Relaxed point defects in Ir3Si2 (P-3m1)

Each is one defect in a periodic cell, named by the atoms that it adds and removes. Nearby atoms may have rearranged, and its site needn't be the most stable one. Unless it was free, the lattice is the bulk crystal's, which may come from another functional.

One interstitial P atom (Ir42PSi28), relaxed in r2SCAN with the lattice free:
71
Lattice="7.9882 6.9031 -0.004 5.9718 17.2803 0.0032 5.9619 17.2856 10.2878" pbc="T T T"
Si 3.953 4.628 1.022
Si 5.935 8.075 1.006
Si 7.941 11.554 1.025
Si 5.937 15.004 1.029
Si 9.944 14.962 1.022
Si 7.916 18.46 1.028
Si 11.958 18.461 1.021
Ir 3.939 9.239 1.618
Ir 7.928 9.247 1.603
Ir 9.941 12.67 1.641
Ir 7.949 16.145 1.607
Ir 9.946 19.593 1.601
Ir 11.921 23.055 1.622
Ir 5.957 12.709 1.651
Ir 7.943 11.546 3.449
Ir 5.921 15.018 3.444
Ir 9.938 14.99 3.422
Ir 7.956 18.443 3.385
Ir 11.94 18.443 3.42
Ir 9.909 21.901 3.433
Ir 11.925 25.359 3.416
Si 3.955 9.236 4.031
Si 7.942 16.148 4.007
Si 9.934 19.595 4.007
Si 11.91 23.062 4.038
Si 13.927 26.51 3.979
Si 5.94 12.702 4.052
Si 15.911 29.965 4.053
Ir 7.92 13.881 5.123
Ir 9.964 17.283 5.111
Ir 7.914 20.698 5.123
Ir 11.889 20.742 5.115
Ir 9.931 24.225 5.106
Ir 13.976 24.26 5.114
Ir 11.921 27.644 5.122
Si 4.005 11.571 6.077
Si 5.909 14.988 6.127
Si 9.926 21.937 6.128
Si 11.944 25.343 6.13
Si 13.902 28.836 6.143
Si 15.909 32.201 6.078
P 7.76 18.558 6.245
Ir 7.963 16.22 6.781
Ir 9.883 19.546 6.782
Ir 11.934 23.063 6.763
Ir 9.912 26.517 6.792
Ir 13.872 26.549 6.849
Ir 15.904 29.949 6.776
Ir 11.915 29.979 6.793
Si 15.936 34.559 7.679
Ir 9.927 21.916 8.531
Ir 11.898 32.294 8.535
Ir 15.898 32.279 8.545
Ir 17.883 35.732 8.548
Ir 7.931 18.455 8.588
Ir 11.912 25.357 8.557
Ir 13.904 28.826 8.564
Si 11.92 23.056 9.185
Si 15.908 29.923 9.199
Si 11.943 30.009 9.204
Si 9.938 19.691 9.265
Si 9.973 26.482 9.261
Si 13.86 26.548 9.252
Si 13.836 33.385 9.268
Ir 7.918 20.753 10.234
Ir 9.891 24.198 10.224
Ir 13.911 24.225 10.229
Ir 11.885 27.707 10.234
Ir 13.923 31.123 10.232
Ir 15.898 34.576 10.193
Ir 17.925 38.035 10.222
